Relaxed structures: Pm-3m YbIn(110) on Fm-3m ZrO2(110)

1 cell of YbIn(110) on 1 of ZrO2(110), with [001] along [1-10]; the film is strained by −4.0% and −4.0% in the plane and +1.8% along its normal. The learned potential PET-MAD placed the film on the substrate, for up to three pairs of terminations. DFT then relaxed up to 6 Å on each side of the interface, with the rest of the substrate held and the rest of the film rigid, and the same atoms of each slab alone.

The interface (5 In, 22 O, 5 Yb and 11 Zr atoms), relaxed in r2SCAN+rVV10:
43
Lattice="3.5926 0 0 0 5.0807 0 0 0 46.08" pbc="T T F"
O 1.797 1.227 6.803
O 1.796 3.863 6.802
Zr 0.001 5.079 7.066
Zr 1.798 2.539 8.457
O 0.001 1.272 8.639
O 0.002 3.796 8.639
O 1.797 1.271 10.433
O 1.797 3.819 10.433
Zr 0 0 10.507
O 0 1.27 12.222
Zr 1.796 2.54 12.222
O 0 3.811 12.222
Zr 0 0 14.018
O 1.796 1.27 14.018
O 1.796 3.811 14.018
O 0 1.27 15.814
Zr 1.796 2.54 15.814
O 0 3.811 15.814
Zr 0 0 17.611
O 1.796 1.27 17.611
O 1.796 3.811 17.611
O 0 1.27 19.407
Zr 1.796 2.54 19.407
O 0 3.811 19.407
Zr 0 0.016 21.173
O 1.796 1.391 21.209
O 1.796 3.933 21.202
O 0.001 1.199 22.993
O 0.001 3.721 23.001
Zr 1.797 2.522 23.075
Zr 0 5.057 24.682
O 1.797 1.293 24.824
O 1.797 3.848 24.838
Yb 1.797 2.544 26.708
In 0.001 0.006 27.779
In 0.001 2.549 29.707
Yb 1.797 0.009 30.358
In 0 0.011 32.895
Yb 1.796 2.552 32.895
Yb 1.799 0.009 35.52
In 0.002 2.55 36.166
In 3.591 0.017 38.251
Yb 1.799 2.558 38.969

The strained slab of Pm-3m YbIn(110) alone (5 In and 5 Yb atoms), relaxed in r2SCAN+rVV10:
10
Lattice="3.5926 0 0 0 5.0807 0 0 0 25.6" pbc="T T F"
Yb 1.792 2.557 7.171
In 3.589 0.017 7.492
In 3.589 2.556 9.902
Yb 1.792 0.015 10.176
In 3.588 0.016 12.763
Yb 1.792 2.556 12.763
Yb 1.795 0.014 15.387
In 3.59 2.554 16.034
In 3.587 0.021 18.119
Yb 1.794 2.562 18.837
